Relaxed structures from a DFT study of the reaction In* + GaCl3(g) → [1 Ga in In's place]* + InCl3(g) at a top In atom (originally bonded to 5 O) on bare bixbyite In2O3(111)

They can include metastable forms and reference structures, such as a clean host or a free molecule. Learned potentials proposed many of the starting structures, and made any amorphous part.

A slab (GaIn47O72), relaxed in r2SCAN+rVV10 with the first 40 atoms held:
120
Lattice="14.3236 0 0 -7.1618 12.4046 0 0 0 27.5" pbc="T T F"
O -0.072 6.263 6
O 1.769 9.211 6
O -1.705 9.331 6
O 3.417 6.011 6.369
O -3.668 6.436 6.37
O 0.243 12.359 6.369
O 10.505 0.03 6.508
O 8.788 2.981 6.468
O 1.933 3.287 6.508
O 5.347 3.3 6.468
O 7.343 6.12 6.468
O 9.039 9.083 6.508
In -0.003 8.268 6.784
In 6.966 1.944 6.857
In 9.152 5.06 6.857
In 5.36 5.396 6.857
In -1.804 5.543 6.966
In 3.259 8.071 6.965
In -1.463 11.191 6.966
In 10.611 2.016 7.104
In 3.6 2.203 7.105
In 1.517 5.307 7.093
In 7.267 8.181 7.105
In -3.327 8.433 7.094
In 1.802 11.065 7.093
In 0.326 2.225 7.333
In -5.4 11.005 7.333
In 5.066 11.575 7.333
O 1.904 0.682 7.372
O 12.775 1.308 7.37
O 6.798 10.41 7.373
O 5.116 0.781 7.595
O 11.085 4.04 7.595
O 5.277 7.579 7.595
O -0.346 4.232 7.854
O 3.665 9.989 7.854
O -3.326 10.585 7.854
O 1.596 7.308 8.069
O -1.633 7.364 8.07
O 0.03 10.133 8.069
O 7.203 2.205 8.965
O 5.457 5.045 8.957
O 8.807 5.151 8.959
O 10.513 1.809 9.236
O 3.476 2.385 9.232
O 7.49 8.203 9.234
O 1.926 4.868 9.353
O -3.915 8.29 9.365
O 1.978 11.646 9.382
O 0.313 1.983 9.469
O -5.597 11.138 9.469
O 5.282 11.68 9.471
In 5.603 7.13 9.75
In 2.05 0.822 9.823
In 5.343 1.296 9.757
In 12.582 1.359 9.833
In 10.529 3.985 9.753
In 6.854 10.218 9.833
In -0.002 4.133 9.971
In 7.155 4.136 9.979
In -3.58 10.326 9.971
In 3.58 10.337 9.978
In 1.737 6.906 10.116
In -2.05 7.438 10.118
In 0.309 10.451 10.126
In 8.71 1.145 10.199
In 3.785 4.287 10.176
In 8.973 6.976 10.194
O -0.313 6.277 10.477
O 1.887 8.991 10.475
O -1.567 9.526 10.474
O -1.935 3.395 10.573
O 5.184 9.036 10.58
O -3.246 12.367 10.565
O 6.822 0.069 10.706
O 10.85 5.877 10.713
O 3.805 6.464 10.694
O 5.493 3.13 11.019
O 8.863 3.215 10.98
O 7.102 6.072 10.979
O 1.661 0.906 11.882
O 12.736 0.956 11.887
O 7.14 10.527 11.887
O 0.34 4.03 12.086
O -3.826 10.082 12.089
O 3.488 10.682 12.108
O 3.222 4.236 12.292
O 9.002 0.704 12.395
O 9.206 7.474 12.352
In -0.327 6.036 12.612
O 1.546 6.952 12.569
O -1.906 7.577 12.577
In 2.093 9.08 12.611
In -1.753 9.659 12.611
O 0.36 10.257 12.554
In 6.996 0.139 12.833
In 10.724 6.058 12.843
In 3.728 6.206 12.823
In -3.802 12.26 12.824
In 1.856 2.742 12.948
In -1.503 2.955 12.857
Ga 5.204 3.189 12.912
In 5.362 9.595 12.851
In 11.059 0.197 12.987
In 8.635 9.466 12.979
In 8.923 2.875 13.08
In 7.332 6.265 13.08
In -7.141 12.403 13.161
O 6.857 2.243 13.349
O 3.852 1.929 13.377
O -1.933 4.972 13.442
O 5.533 5.079 13.358
O 3.833 8.196 13.413
O 8.974 4.959 13.482
O -1.882 11.579 13.457
O 10.893 2.261 13.552
O 6.91 8.267 13.558
O 0.126 2.01 13.933
O -5.427 11.347 13.929
O 5.402 11.457 13.94
